Relaxed structures from a DFT study of N on O's site in amorphous In-Ga-Zn oxide (In:Ga:Zn = 3:1:2)

They can include metastable forms and reference structures, such as a clean host or a free molecule. Learned potentials proposed many of the starting structures, and made any amorphous part.

A periodic cell (Ga12In36NO95Zn24, charge -1), relaxed in HSE06:
168
Lattice="13.0442 0 0 0 13.0442 0 0 0 13.0442" pbc="T T T"
O 8.894 9.653 0.148
O 11.72 9.998 0.097
O 3.352 0.103 0.189
O 5.93 1.503 0.256
O 8.844 1.783 0.51
In 2.277 11.342 0.555
O 1.241 8.027 0.727
Ga 12.18 1.419 0.771
O 0.893 1.82 0.874
In 7.525 0.182 0.977
O 9.679 4.262 1.013
O 8.269 6.922 1.014
In 10.243 11.277 1.051
O 11.849 12.723 1.14
O 6.337 4.453 1.29
O 3.697 5.7 1.283
Ga 7.984 8.67 1.384
O 6.125 8.983 1.427
O 3.456 2.498 1.558
O 4.234 11.251 1.58
Zn 5.33 7.043 1.677
In 12.744 9.033 1.765
In 4.493 0.617 1.902
In 10.044 6.121 1.882
Ga 9.476 2.699 1.995
Zn 4.467 4.068 2.136
N 8.774 12.128 2.143
O 11.327 2.331 2.247
In 2.261 6.983 2.22
O 1.241 11.103 2.342
O 11.222 7.736 2.501
O 6.264 0.33 2.8
In 1.844 1.908 2.772
O 11.442 10.378 2.783
O 3.878 8.097 2.913
In 4.765 9.958 3.021
O 8.531 9.025 3.083
In 12.439 12.145 3.057
O 11.563 5.203 3.238
O 8.281 2.804 3.33
In 7.201 4.696 3.345
O 0.909 3.622 3.389
O 0.836 8.073 3.44
Ga 12.103 3.509 3.471
O 5.952 6.547 3.517
O 5.48 3.485 3.696
O 8.774 5.999 3.657
O 0.682 0.528 3.793
O 3.349 0.658 3.785
Zn 2.287 12.035 3.844
O 2.778 5.692 3.865
In 7.95 11.483 3.857
Zn 10.31 9.26 3.952
In 12.299 6.875 4.179
In 6.782 1.671 4.299
In 7.12 8.103 4.291
O 6.328 10.21 4.313
O 3.409 10.522 4.514
Zn 1.876 9.237 4.687
Ga 1.738 4.512 4.791
O 11.398 12.684 4.77
In 4.124 6.966 4.887
O 7.853 0.074 5.183
O 11.946 2.972 5.226
O 11.497 8.414 5.335
O 9.257 10.5 5.291
Zn 4.818 3.929 5.45
O 2.875 3.331 5.596
Zn 8.837 5.782 5.605
In 12.577 1.074 5.67
O 7.488 4.35 5.661
O 0.406 5.527 5.684
O 0.981 10.739 5.687
O 2.581 7.957 5.92
O 5.43 8.297 5.88
O 5.536 2.082 6.029
O 8.046 7.663 6.039
In 3.439 1.338 6.079
In 4.656 10.262 6.248
O 4.852 5.614 6.436
In 10.316 12.085 6.369
O 1.369 0.627 6.502
Zn 12.629 9.677 6.539
Zn 11.996 4.371 6.556
O 10.496 5.71 6.675
O 3.638 12.21 6.699
Zn 1.258 6.954 6.881
Ga 1.765 11.886 6.88
In 8.249 9.656 6.978
Zn 7.383 12.625 6.959
Zn 11.02 7.556 7.099
O 6.403 10.994 7.176
O 11.133 0.802 7.315
In 7.094 3.168 7.287
In 6.361 7.045 7.401
O 12.871 8.059 7.65
O 11.853 11.111 7.62
O 7.833 1.249 7.807
O 9.064 11.477 7.905
O 9.819 8.68 8.059
Zn 10.025 2.105 8.164
Zn 4.032 5.359 8.194
O 3.583 1.533 8.257
O 8.092 6.136 8.274
O 4.059 9.785 8.298
O 11.454 3.814 8.362
Ga 9.901 5.096 8.383
O 2.281 6.43 8.427
O 8.814 3.609 8.535
O 7.156 8.722 8.59
Zn 3.722 12.726 8.624
O 1.604 11.844 8.722
Zn 12.59 12.677 8.72
O 5.971 4.07 8.808
Zn 3.317 8.063 8.816
O 4.995 6.956 9.1
In 5.866 10.37 9.225
In 10.52 10.385 9.151
O 0.103 1.358 9.318
O 3.109 4.026 9.255
Ga 8.683 7.678 9.397
In 1.974 2.144 9.461
O 10.282 6.472 9.604
Zn 0.106 8.155 9.571
In 7.747 0.689 9.765
Zn 7.404 4.957 9.823
In 4.725 2.972 10.046
O 7.245 11.787 9.953
In 12.133 2.892 10.23
In 1.699 5.373 10.18
O 1.918 8.765 10.161
O 4.281 11.836 10.217
O 9.564 1.503 10.319
O 11.445 12.081 10.313
In 2.46 10.741 10.356
O 6.052 1.466 10.522
O 13.003 6.437 10.503
O 9.157 9.316 10.518
O 11.887 9.35 10.454
O 0.95 3.532 10.758
O 7.692 6.71 10.789
Zn 5.913 7.546 10.759
O 3.283 1.666 11.071
Ga 11.336 5.986 11.07
O 10.89 4.216 11.15
O 6.109 9.473 11.189
Ga 10.509 0.25 11.339
Zn 12.534 10.879 11.55
O 2.833 6.355 11.598
In 7.931 10.732 11.593
In 4.898 0.222 11.729
O 7.599 4.045 11.766
O 1.211 11.553 11.822
O 4.796 3.965 11.96
In 10.486 8.697 12.031
O 11.449 1.672 12.122
Zn 2.154 8.131 12.057
In 9.48 3.201 12.179
O 9.368 12.199 12.23
O 3.247 9.835 12.371
Ga 4.176 5.597 12.526
Zn 7.453 5.96 12.644
O 5.565 6.804 12.633
O 10.831 6.805 12.613
O 6.355 11.886 12.682
Zn 2.469 1.901 12.808
Ga 6.276 3.283 12.914
In 5.191 10.132 12.966
